Relaxed structures from a DFT study of these cases:
- (1-ethyl-1,4-cyclohexadiene)(ethylbenzene)ruthenium adsorbed on hydroxylated monoclinic ZrO2(-111), with 4.5 bridging OH per nm²
- the reaction O-H* + Ru(PhEt)(Et-chd) → O-Ru(PhEt)(Et-chd·H)* (Ru(PhEt)(Et-chd) = (1-ethyl-1,4-cyclohexadiene)(ethylbenzene)ruthenium) on hydroxylated monoclinic ZrO2(-111), with 4.5 bridging OH per nm²
- the reaction O-H* + Ru(PhEt)(Et-chd) → O-Ru(Et-chd)(PhEt·H)* (Ru(PhEt)(Et-chd) = (1-ethyl-1,4-cyclohexadiene)(ethylbenzene)ruthenium) on hydroxylated monoclinic ZrO2(-111), with 4.5 bridging OH per nm²
- the reaction Ru(PhEt)(Et-chd) → Ru(PhEt)* + Et-chd (Ru(PhEt)(Et-chd) = (1-ethyl-1,4-cyclohexadiene)(ethylbenzene)ruthenium) on hydroxylated monoclinic ZrO2(-111), with 4.5 bridging OH per nm²

They can include metastable forms and reference structures, such as a clean host or a free molecule. Learned potentials proposed many of the starting structures, and made any amorphous part.

A slab (C16H34O78RuZr36), relaxed in r2SCAN+rVV10 with the first 45 atoms held:
165
Lattice="11.9703 0 0 -4.9808 11.1149 0 0 0 32.5" pbc="T T F"
H 0.136 2.003 6.001
H 6.455 5.707 6.001
H 0.808 9.414 6
H 7.439 2.71 6.131
H 1.79 6.416 6.131
H -3.862 10.115 6.135
O -0.314 2.757 6.399
O 6.005 6.461 6.4
O 0.357 10.167 6.4
O 7.946 3.331 6.665
O 2.297 7.037 6.664
O -3.355 10.739 6.665
O 10.665 0.424 7.316
O 5.014 4.129 7.315
O -0.636 7.834 7.316
O 4.15 0.677 7.63
O 8.146 0.699 7.563
Zr 9.684 2.355 7.648
O -1.501 4.382 7.631
O 2.496 4.404 7.561
Zr 4.033 6.059 7.648
O -3.154 8.109 7.562
O 4.819 8.087 7.63
Zr -1.617 9.764 7.648
Zr 3.741 2.632 8.046
Zr -1.91 6.337 8.046
Zr 4.411 10.042 8.046
Zr 6.226 0.108 8.101
Zr 0.575 3.813 8.1
Zr 6.894 7.518 8.101
O 1.75 2.014 8.175
O 8.07 5.719 8.178
O 2.42 9.424 8.178
Zr 0.501 0.4 8.405
Zr 6.821 4.106 8.405
Zr 1.17 7.811 8.405
O 5.89 2.14 8.743
O 0.24 5.845 8.743
O 6.559 9.55 8.743
O -0.659 2.231 9.026
O 5.661 5.936 9.027
O 0.01 9.641 9.027
O 8.57 3.07 9.241
O 2.919 6.775 9.241
O -2.731 10.48 9.24
O 3.799 3.011 9.987
O -1.854 6.722 9.986
O 4.467 10.423 9.995
O 6.692 0.197 10.324
O 1.035 3.896 10.311
O 7.351 7.611 10.321
O 0.242 0.316 10.545
O 6.562 4.018 10.546
O 0.911 7.726 10.547
Zr 5.565 2.028 10.844
Zr -0.09 5.734 10.841
Zr 6.223 9.448 10.859
O 4.247 0.464 11.004
O -1.405 4.169 11.005
O 4.913 7.875 11.019
Zr -0.283 2.339 11.166
Zr 6.036 6.047 11.168
Zr 0.389 9.754 11.167
Zr 8.62 3.56 11.258
Zr 2.967 7.256 11.262
Zr -2.68 10.967 11.26
O 9.742 1.731 11.42
O 4.092 5.425 11.414
O -1.557 9.137 11.419
Zr 8.438 0.157 11.604
Zr 2.774 3.861 11.58
Zr -2.877 7.574 11.581
O 1.778 1.875 11.882
O 8.094 5.585 11.878
O 2.451 9.284 11.886
O 7.306 1.994 12.119
O 1.645 5.689 12.102
O -3.996 9.41 12.115
O 4.54 2.875 12.441
O -1.117 6.582 12.437
O 5.222 10.308 12.47
O -0.217 2.844 13.189
O 6.092 6.539 13.196
O 0.442 10.255 13.19
O 8.997 3.676 13.389
O 3.331 7.331 13.385
O -2.302 11.077 13.392
O 8.095 0.052 13.712
O 2.449 3.753 13.687
O -3.206 7.462 13.685
Zr 1.532 1.781 14.018
Zr 7.847 5.493 14.017
Zr 2.19 9.179 14.009
O 6.589 3.887 14.244
O 0.93 7.585 14.244
O 0.275 0.185 14.273
Zr 7.767 2.09 14.315
Zr 2.111 5.783 14.321
Zr -3.535 9.499 14.326
Zr 4.604 3.263 14.378
Zr -1.055 6.969 14.373
Zr 5.275 10.672 14.44
O 9.841 1.545 14.787
Zr -1.347 3.554 14.767
O 4.188 5.214 14.813
Zr 4.967 7.234 14.785
O -1.462 8.927 14.792
Zr -0.678 10.953 14.786
O 5.852 1.5 14.893
O 0.186 5.197 14.864
O 6.522 8.897 14.863
O 3.991 9.128 15.042
O 3.329 1.767 15.117
O -2.33 5.475 15.118
O 0.397 2.581 15.767
O 6.716 6.263 15.767
O 1.069 9.966 15.761
O 8.633 3.165 16.03
O 2.958 6.825 16.029
O -2.616 10.565 16.022
H 0.909 3.238 16.251
H 7.216 6.903 16.287
H 1.568 10.616 16.268
H 1.914 0.208 16.413
H 8.168 3.936 16.38
H 2.491 7.576 16.412
H 9.031 0.02 16.862
H 11.472 0.755 17.023
H 4.908 8.368 17.356
H 7.292 9.118 17.55
C 4.768 10.578 17.463
C 6.127 11.004 17.569
H 7.309 2.051 17.777
H 3.375 9.008 17.962
C 4.454 9.186 17.952
H 5.289 0.726 18.153
H 9.408 2.958 18.231
C 7.085 10 18.183
H -3.924 10.468 18.397
H 1.695 10.825 18.594
C 7.021 1.838 18.81
C 6.118 0.613 18.856
C 9.453 2.431 19.177
H 6.463 2.72 19.15
H 4.03 6.699 19.258
Ru 10.054 0.329 19.395
C 4.991 9.282 19.365
C 6.342 9.702 19.467
C 8.285 1.737 19.621
H -0.466 3.016 19.602
H 5.681 0.455 19.843
C 10.651 2.444 19.944
H 5.51 6.704 20.219
C 4.456 6.992 20.221
C 4.309 8.5 20.45
H 6.892 9.528 20.387
H 3.244 8.759 20.478
C 8.388 0.952 20.784
H 3.947 6.421 21
H 7.545 0.366 21.126
C 10.74 1.66 21.102
H 4.73 8.773 21.423
C 9.626 0.862 21.483
H -0.31 1.615 21.669
H 9.706 0.207 22.342

A slab (C16H34O78RuZr36), relaxed in r2SCAN+rVV10 with the first 45 atoms held:
165
Lattice="11.9703 0 0 -4.9808 11.1149 0 0 0 32.5" pbc="T T F"
H 0.136 2.003 6.001
H 6.455 5.707 6.001
H 0.808 9.414 6
H 7.439 2.71 6.131
H 1.79 6.416 6.131
H -3.862 10.115 6.135
O -0.314 2.757 6.399
O 6.005 6.461 6.4
O 0.357 10.167 6.4
O 7.946 3.331 6.665
O 2.297 7.037 6.664
O -3.355 10.739 6.665
O 10.665 0.424 7.316
O 5.014 4.129 7.315
O -0.636 7.834 7.316
O 4.15 0.677 7.63
O 8.146 0.699 7.563
Zr 9.684 2.355 7.648
O -1.501 4.382 7.631
O 2.496 4.404 7.561
Zr 4.033 6.059 7.648
O -3.154 8.109 7.562
O 4.819 8.087 7.63
Zr -1.617 9.764 7.648
Zr 3.741 2.632 8.046
Zr -1.91 6.337 8.046
Zr 4.411 10.042 8.046
Zr 6.226 0.108 8.101
Zr 0.575 3.813 8.1
Zr 6.894 7.518 8.101
O 1.75 2.014 8.175
O 8.07 5.719 8.178
O 2.42 9.424 8.178
Zr 0.501 0.4 8.405
Zr 6.821 4.106 8.405
Zr 1.17 7.811 8.405
O 5.89 2.14 8.743
O 0.24 5.845 8.743
O 6.559 9.55 8.743
O -0.659 2.231 9.026
O 5.661 5.936 9.027
O 0.01 9.641 9.027
O 8.57 3.07 9.241
O 2.919 6.775 9.241
O -2.731 10.48 9.24
O 3.797 3.01 9.989
O -1.852 6.72 9.987
O 4.466 10.423 9.993
O 6.689 0.197 10.322
O 1.036 3.899 10.315
O 7.351 7.609 10.319
O 0.241 0.316 10.545
O 6.561 4.018 10.546
O 0.912 7.724 10.547
Zr 5.563 2.029 10.844
Zr -0.087 5.734 10.844
Zr 6.224 9.445 10.854
O 4.247 0.464 11.008
O -1.405 4.17 11.005
O 4.914 7.874 11.019
Zr -0.283 2.34 11.168
Zr 6.036 6.046 11.17
Zr 0.389 9.751 11.169
Zr 8.62 3.56 11.258
Zr 2.968 7.257 11.263
Zr -2.68 10.966 11.258
O 9.742 1.73 11.42
O 4.09 5.427 11.414
O -1.557 9.136 11.419
Zr 8.434 0.156 11.598
Zr 2.774 3.862 11.586
Zr -2.876 7.569 11.58
O 1.778 1.873 11.882
O 8.095 5.585 11.878
O 2.448 9.282 11.887
O 7.306 1.995 12.117
O 1.649 5.694 12.112
O -3.996 9.408 12.108
O 4.541 2.878 12.442
O -1.111 6.583 12.44
O 5.212 10.299 12.459
O -0.216 2.851 13.188
O 6.088 6.524 13.197
O 0.439 10.245 13.193
O 8.991 3.682 13.391
O 3.338 7.346 13.393
O -2.306 11.071 13.394
O 8.09 0.044 13.707
O 2.447 3.75 13.692
O -3.203 7.459 13.683
Zr 1.529 1.778 14.017
Zr 7.842 5.491 14.02
Zr 2.196 9.18 14.019
O 0.266 0.182 14.267
Zr 7.765 2.09 14.311
O 6.588 3.883 14.26
Zr 2.117 5.786 14.333
O 0.936 7.583 14.262
Zr -3.54 9.496 14.313
Zr 4.601 3.257 14.382
Zr -1.052 6.966 14.378
Zr 5.262 10.67 14.42
O 9.84 1.547 14.74
Zr -1.35 3.555 14.77
O 4.187 5.212 14.804
Zr 4.968 7.242 14.792
O -1.464 8.925 14.8
O 6.516 8.884 14.818
Zr -0.68 10.945 14.786
O 5.846 1.491 14.874
O 0.19 5.195 14.87
O 3.323 1.756 15.119
O -2.33 5.474 15.121
O 3.991 9.145 15.092
O 0.39 2.559 15.761
O 6.714 6.271 15.77
O 1.067 9.974 15.756
O 8.648 3.132 16.036
O 3.003 6.839 16.038
O -2.663 10.544 16.038
H 1.597 10.627 16.227
H 0.895 3.196 16.28
H 7.221 6.907 16.286
H 1.881 0.198 16.423
H 8.193 3.882 16.436
H 2.569 7.601 16.439
H 11.236 0.656 16.8
H 8.853 1.152 17.24
C 5.65 11.027 17.316
H 6.564 1.308 17.51
H 7.274 9.585 17.507
C 9.255 0.21 17.597
C 6.242 9.802 17.753
H -0.472 2.66 18.142
H 1.438 10.031 18.294
C 3.518 10.46 18.411
C 5.484 8.926 18.542
C 6.596 1.049 18.573
H 9.91 3.153 18.696
H -0.471 5.081 18.79
C 2.094 10.739 18.816
H 5.92 8.011 18.923
C 4.163 9.292 18.925
H 5.588 1.183 18.967
C -1.028 2.986 19.025
H 7.256 1.768 19.064
H 0.969 1.134 19.518
Ru 5.439 11.003 19.486
C -0.441 4.298 19.553
H 3.612 8.648 19.601
H 0.598 4.162 19.86
H 1.998 10.497 19.878
C 10.975 1.894 20.057
C 0.126 1.035 20.198
H -0.998 4.658 20.421
H 9.139 2.51 20.995
C 10.052 1.972 21.261
C 9.769 0.496 21.442
H -3.915 10.648 21.422
C 0.285 0.291 21.507
C 5.909 10.754 21.572
H 8.784 0.165 21.753
H 5.797 9.757 21.983
H 10.486 2.472 22.144
H 0.532 0.928 22.373

A slab (C16H34O78RuZr36), relaxed in r2SCAN+rVV10 with the first 45 atoms held:
165
Lattice="11.9703 0 0 -4.9808 11.1149 0 0 0 32.5" pbc="T T F"
H 0.136 2.003 6.001
H 6.455 5.707 6.001
H 0.808 9.414 6
H 7.439 2.71 6.131
H 1.79 6.416 6.131
H -3.862 10.115 6.135
O -0.314 2.757 6.399
O 6.005 6.461 6.4
O 0.357 10.167 6.4
O 7.946 3.331 6.665
O 2.297 7.037 6.664
O -3.355 10.739 6.665
O 10.665 0.424 7.316
O 5.014 4.129 7.315
O -0.636 7.834 7.316
O 4.15 0.677 7.63
O 8.146 0.699 7.563
Zr 9.684 2.355 7.648
O -1.501 4.382 7.631
O 2.496 4.404 7.561
Zr 4.033 6.059 7.648
O -3.154 8.109 7.562
O 4.819 8.087 7.63
Zr -1.617 9.764 7.648
Zr 3.741 2.632 8.046
Zr -1.91 6.337 8.046
Zr 4.411 10.042 8.046
Zr 6.226 0.108 8.101
Zr 0.575 3.813 8.1
Zr 6.894 7.518 8.101
O 1.75 2.014 8.175
O 8.07 5.719 8.178
O 2.42 9.424 8.178
Zr 0.501 0.4 8.405
Zr 6.821 4.106 8.405
Zr 1.17 7.811 8.405
O 5.89 2.14 8.743
O 0.24 5.845 8.743
O 6.559 9.55 8.743
O -0.659 2.231 9.026
O 5.661 5.936 9.027
O 0.01 9.641 9.027
O 8.57 3.07 9.241
O 2.919 6.775 9.241
O -2.731 10.48 9.24
O 3.797 3.011 9.989
O -1.854 6.719 9.987
O 4.467 10.423 9.991
O 6.688 0.197 10.321
O 1.035 3.898 10.315
O 7.354 7.607 10.319
O 0.243 0.316 10.546
O 6.561 4.019 10.545
O 0.911 7.725 10.546
Zr 5.563 2.03 10.845
Zr -0.089 5.734 10.842
Zr 6.229 9.443 10.849
O 4.246 0.464 11.01
O -1.405 4.169 11.01
O 4.916 7.874 11.017
Zr -0.283 2.34 11.169
Zr 6.037 6.045 11.168
Zr 0.387 9.751 11.169
Zr 8.619 3.558 11.261
Zr 2.968 7.259 11.262
Zr -2.68 10.966 11.262
O 9.741 1.729 11.419
O 4.091 5.428 11.416
O -1.558 9.136 11.42
Zr 8.43 0.16 11.593
Zr 2.775 3.862 11.584
Zr -2.877 7.57 11.585
O 1.778 1.874 11.886
O 8.093 5.582 11.885
O 2.449 9.285 11.883
O 7.303 1.996 12.116
O 1.649 5.694 12.106
O -3.997 9.408 12.113
O 4.542 2.884 12.444
O -1.116 6.581 12.438
O 5.219 10.302 12.447
O -0.221 2.838 13.192
O 6.089 6.53 13.198
O 0.443 10.251 13.193
O 8.989 3.668 13.396
O 3.341 7.349 13.39
O -2.306 11.073 13.398
O 8.096 0.05 13.697
O 2.449 3.754 13.691
O -3.207 7.457 13.689
Zr 1.531 1.781 14.023
Zr 7.844 5.488 14.027
Zr 2.192 9.187 14.015
O 0.934 7.584 14.238
O 0.277 0.183 14.293
Zr 7.764 2.085 14.325
O 6.589 3.884 14.271
Zr 2.113 5.788 14.323
Zr -3.529 9.495 14.331
Zr 4.601 3.262 14.384
Zr -1.052 6.965 14.375
Zr 5.28 10.664 14.398
O 9.846 1.528 14.773
Zr -1.354 3.547 14.777
O 4.184 5.221 14.818
Zr 4.971 7.243 14.781
O -1.457 8.923 14.781
O 6.515 8.888 14.834
Zr -0.676 10.952 14.79
O 5.842 1.493 14.863
O 0.19 5.199 14.867
O 3.325 1.764 15.121
O -2.329 5.467 15.119
O 3.989 9.154 15.079
O 0.405 2.602 15.765
O 6.71 6.277 15.773
O 1.062 9.961 15.756
O 8.657 3.126 16.042
O 2.959 6.847 16.037
O -2.625 10.533 16.036
H 0.911 3.285 16.22
H 7.212 6.921 16.284
H 1.562 10.559 16.324
H 8.199 3.874 16.444
H 2.464 7.591 16.401
H 1.886 0.149 16.456
H 9.638 0.119 16.763
H -0.197 1.201 17.406
H 7.615 0.922 17.536
C 5.313 10.725 17.466
H 4.049 8.965 17.631
H 5.127 1.23 17.741
C 11.478 0.276 17.889
C 4.922 9.469 18.024
H 1.878 10.651 18.356
C 7.095 0.603 18.451
C 5.797 1.402 18.589
H 6.01 2.472 18.635
H 3.572 6.967 18.554
H 9.085 2.491 18.795
C -4.761 10.863 18.974
C 5.644 8.927 19.102
H 5.919 6.836 19.34
H 1.096 0.259 19.355
H 5.262 1.126 19.501
C 8.015 0.794 19.626
C 3.813 7.212 19.59
C 6.741 9.682 19.616
Ru 5.027 11.083 19.583
C 8.966 1.848 19.663
C 5.271 7.621 19.752
H 3.152 8.018 19.919
H 3.599 6.327 20.191
H 7.26 9.313 20.493
H 5.525 7.691 20.813
H 2.063 10.407 20.823
H 10.345 2.944 20.901
C 7.633 0.201 20.971
C 9.496 2.268 21.018
C 9.963 0.915 21.517
C 4.035 10.977 21.486
H 7.047 0.873 21.623
H 8.758 2.769 21.668
H 10.857 0.836 22.127
H 4.189 10.079 22.077

A slab (C16H34O78RuZr36), relaxed in r2SCAN+rVV10 with the first 45 atoms held:
165
Lattice="11.9703 0 0 -4.9808 11.1149 0 0 0 32.5" pbc="T T F"
H 0.136 2.003 6.001
H 6.455 5.707 6.001
H 0.808 9.414 6
H 7.439 2.71 6.131
H 1.79 6.416 6.131
H -3.862 10.115 6.135
O -0.314 2.757 6.399
O 6.005 6.461 6.4
O 0.357 10.167 6.4
O 7.946 3.331 6.665
O 2.297 7.037 6.664
O -3.355 10.739 6.665
O 10.665 0.424 7.316
O 5.014 4.129 7.315
O -0.636 7.834 7.316
O 4.15 0.677 7.63
O 8.146 0.699 7.563
Zr 9.684 2.355 7.648
O -1.501 4.382 7.631
O 2.496 4.404 7.561
Zr 4.033 6.059 7.648
O -3.154 8.109 7.562
O 4.819 8.087 7.63
Zr -1.617 9.764 7.648
Zr 3.741 2.632 8.046
Zr -1.91 6.337 8.046
Zr 4.411 10.042 8.046
Zr 6.226 0.108 8.101
Zr 0.575 3.813 8.1
Zr 6.894 7.518 8.101
O 1.75 2.014 8.175
O 8.07 5.719 8.178
O 2.42 9.424 8.178
Zr 0.501 0.4 8.405
Zr 6.821 4.106 8.405
Zr 1.17 7.811 8.405
O 5.89 2.14 8.743
O 0.24 5.845 8.743
O 6.559 9.55 8.743
O -0.659 2.231 9.026
O 5.661 5.936 9.027
O 0.01 9.641 9.027
O 8.57 3.07 9.241
O 2.919 6.775 9.241
O -2.731 10.48 9.24
O 3.798 3.015 9.987
O -1.854 6.718 9.992
O 4.467 10.42 9.989
O 6.686 0.194 10.316
O 1.032 3.904 10.319
O 7.359 7.607 10.322
O 0.242 0.313 10.546
O 6.562 4.019 10.547
O 0.911 7.726 10.545
Zr 5.563 2.029 10.844
Zr 6.233 9.439 10.845
Zr -0.095 5.74 10.853
O 4.245 0.465 11.005
O -1.406 4.169 11.018
O 4.917 7.874 11.008
Zr -0.283 2.341 11.17
Zr 6.039 6.046 11.169
Zr 0.386 9.75 11.168
Zr 8.618 3.552 11.263
Zr 2.971 7.262 11.258
Zr -2.681 10.97 11.258
O 9.741 1.722 11.414
O 4.093 5.431 11.419
O -1.559 9.14 11.42
Zr 8.425 0.158 11.586
Zr 2.774 3.864 11.58
Zr -2.867 7.566 11.598
O 1.775 1.879 11.877
O 8.099 5.578 11.887
O 2.448 9.283 11.882
O 7.3 1.989 12.113
O 1.655 5.703 12.108
O -3.995 9.405 12.117
O 4.54 2.878 12.441
O 5.211 10.289 12.443
O -1.108 6.595 12.458
O -0.231 2.818 13.197
O 6.089 6.54 13.193
O 0.455 10.261 13.188
O 8.989 3.642 13.393
O 3.345 7.366 13.394
O -2.309 11.092 13.391
O 8.097 0.046 13.692
O 2.448 3.754 13.683
O -3.211 7.454 13.707
Zr 1.522 1.786 14.02
Zr 7.846 5.476 14.019
Zr 2.198 9.188 14.017
O 0.269 0.178 14.262
Zr 7.768 2.081 14.333
O 6.586 3.878 14.263
Zr 2.111 5.791 14.311
O 0.936 7.592 14.266
Zr -3.535 9.5 14.312
Zr 4.599 3.261 14.378
Zr -1.057 6.965 14.419
Zr 5.27 10.667 14.382
O -1.46 8.956 14.74
O 9.838 1.507 14.804
Zr -1.351 3.538 14.791
O 0.196 5.179 14.814
O 4.186 5.22 14.8
Zr 4.97 7.241 14.786
Zr -0.68 10.965 14.77
O 5.841 1.49 14.869
O 6.516 8.901 14.875
O 3.32 1.768 15.121
O -2.328 5.441 15.093
O 3.992 9.166 15.119
O 0.394 2.567 15.77
O 6.718 6.27 15.757
O 1.06 9.969 15.762
O 8.655 3.135 16.037
O 2.989 6.84 16.038
O -2.65 10.541 16.037
H 7.245 6.927 16.226
H 0.902 3.204 16.284
H 1.565 10.605 16.28
H 1.876 0.176 16.437
H 8.221 3.898 16.437
H 2.554 7.61 16.421
H -0.052 8.079 16.792
H -2.437 8.543 17.241
C -0.645 7.326 17.308
H 1 5.907 17.496
H 7.259 8.694 17.539
C -2.023 7.605 17.594
C -0.034 6.11 17.745
H 0.144 10.097 18.136
H 7.126 6.289 18.29
C -2.765 6.73 18.411
C -0.781 5.221 18.53
C 7.293 8.419 18.598
H -1.448 10.547 18.717
H 5.064 1.4 18.803
C 7.779 6.993 18.82
H -0.331 4.311 18.911
C -2.105 5.567 18.916
H 6.285 8.543 18.996
C -0.407 10.405 19.03
H -4.019 9.133 19.099
Ru -0.848 7.294 19.479
H 1.642 8.596 19.487
C 5.135 0.613 19.557
H 9.324 4.913 19.592
H 6.185 0.504 19.839
H 7.685 6.736 19.88
C -0.333 9.308 20.055
C 0.81 8.475 20.177
H 4.588 0.948 20.441
H -2.17 9.878 21.021
C -1.242 9.358 21.272
H 1.799 6.988 21.38
C -1.489 7.876 21.447
C 1.002 7.727 21.48
C -0.348 7.044 21.558
H -2.463 7.52 21.769
H -0.432 6.042 21.965
H -0.807 9.863 22.152
H 1.245 8.365 22.347

A slab (C16H34O78RuZr36), relaxed in r2SCAN+rVV10 with the first 45 atoms held:
165
Lattice="11.9703 0 0 -4.9808 11.1149 0 0 0 32.5" pbc="T T F"
H 0.136 2.003 6.001
H 6.455 5.707 6.001
H 0.808 9.414 6
H 7.439 2.71 6.131
H 1.79 6.416 6.131
H -3.862 10.115 6.135
O -0.314 2.757 6.399
O 6.005 6.461 6.4
O 0.357 10.167 6.4
O 7.946 3.331 6.665
O 2.297 7.037 6.664
O -3.355 10.739 6.665
O 10.665 0.424 7.316
O 5.014 4.129 7.315
O -0.636 7.834 7.316
O 4.15 0.677 7.63
O 8.146 0.699 7.563
Zr 9.684 2.355 7.648
O -1.501 4.382 7.631
O 2.496 4.404 7.561
Zr 4.033 6.059 7.648
O -3.154 8.109 7.562
O 4.819 8.087 7.63
Zr -1.617 9.764 7.648
Zr 3.741 2.632 8.046
Zr -1.91 6.337 8.046
Zr 4.411 10.042 8.046
Zr 6.226 0.108 8.101
Zr 0.575 3.813 8.1
Zr 6.894 7.518 8.101
O 1.75 2.014 8.175
O 8.07 5.719 8.178
O 2.42 9.424 8.178
Zr 0.501 0.4 8.405
Zr 6.821 4.106 8.405
Zr 1.17 7.811 8.405
O 5.89 2.14 8.743
O 0.24 5.845 8.743
O 6.559 9.55 8.743
O -0.659 2.231 9.026
O 5.661 5.936 9.027
O 0.01 9.641 9.027
O 8.57 3.07 9.241
O 2.919 6.775 9.241
O -2.731 10.48 9.24
O 3.804 3.003 9.987
O -1.854 6.711 9.99
O 4.459 10.406 9.991
O 6.682 0.19 10.323
O 1.034 3.902 10.313
O 7.35 7.61 10.324
O 0.237 0.308 10.541
O 6.557 4.016 10.548
O 0.919 7.724 10.545
Zr -0.106 5.736 10.833
Zr 6.234 9.444 10.847
Zr 5.562 2.03 10.864
O 4.246 0.467 11.034
O -1.404 4.171 11.029
O 4.919 7.875 11.045
Zr -0.286 2.334 11.164
Zr 6.047 6.039 11.186
Zr 0.389 9.745 11.171
Zr 8.613 3.551 11.262
Zr 2.984 7.274 11.268
Zr -2.683 10.959 11.26
O 9.735 1.723 11.402
O 4.079 5.439 11.433
O -1.564 9.138 11.403
Zr 8.421 0.157 11.591
Zr 2.79 3.84 11.558
Zr -2.878 7.571 11.594
O 1.772 1.861 11.872
O 8.119 5.574 11.862
O 2.446 9.275 11.903
O 7.297 1.99 12.116
O 1.647 5.7 12.105
O -4.002 9.407 12.124
O -1.066 6.636 12.441
O 5.22 10.318 12.437
O 4.548 2.913 12.458
O -0.238 2.79 13.183
O 6.1 6.469 13.197
O 0.433 10.203 13.196
O 8.962 3.636 13.398
O -2.341 11.063 13.403
O 3.286 7.373 13.477
O 2.426 3.722 13.641
O 8.08 0.044 13.684
O -3.208 7.445 13.676
Zr 1.506 1.77 14.022
Zr 7.843 5.468 14.027
Zr 2.175 9.195 14.065
Zr 2.057 5.725 14.186
Zr 7.73 2.072 14.345
O 6.554 3.869 14.303
Zr -3.52 9.482 14.349
O 0.273 0.164 14.387
Zr 4.552 3.317 14.428
Zr -1.061 6.948 14.394
Zr 5.247 10.662 14.381
O 0.975 7.544 14.511
O 0.159 5.127 14.742
O 5.79 1.482 14.778
O 9.82 1.492 14.822
Zr -1.364 3.538 14.772
O -1.473 8.907 14.785
O 6.495 8.893 14.795
Zr -0.682 10.983 14.776
O 3.976 5.3 14.898
Zr 5.046 7.292 14.853
O 3.3 1.783 15.097
O -2.313 5.457 15.101
O 3.969 9.187 15.135
O 6.815 6.266 15.697
O 0.34 2.566 15.77
O 1.013 10.041 15.758
O 8.667 3.151 16.028
O -2.555 10.553 16.052
H 0.024 1.799 16.26
H 8.257 3.934 16.411
H 0.815 9.35 16.401
H 2.034 0.212 16.471
H 6.498 5.754 16.456
H 5.141 2.761 16.755
H 1.359 6.836 16.79
O 4.471 7.065 16.846
H 2.703 3.35 17.32
H 4.501 7.934 17.261
C 4.881 3.593 17.417
H 0.593 4.578 17.411
H 2.58 8.914 17.457
H -1.352 6.14 17.771
C 1.647 7 17.827
C 3.512 3.824 17.868
H 6.915 4.048 17.901
C 5.861 4.257 18.066
H -1.788 4.482 18.193
C 2.1 8.375 18.277
C 0.336 4.923 18.417
C -1.143 5.322 18.465
Ru 3.401 5.965 18.562
H 1.287 9.023 18.657
C 1.225 6.069 18.8
H 6.814 6.746 18.976
H 0.494 4.075 19.092
C 5.485 5.108 19.199
C 3.351 3.973 19.299
C 3.122 7.99 19.327
H -1.432 5.654 19.465
H 3.98 8.628 19.523
C 6.573 6.001 19.745
H 2.495 3.586 19.839
H 7.486 5.4 19.857
C 4.396 4.635 19.983
C 1.266 6.558 20.232
C 2.694 7.049 20.287
H 0.508 7.322 20.476
H 1.12 5.72 20.921
H 4.316 4.838 21.043
H 5.397 7.347 20.971
C 6.277 6.709 21.057
H 3.254 6.927 21.207
H 7.119 7.34 21.347
H 6.104 6.002 21.87
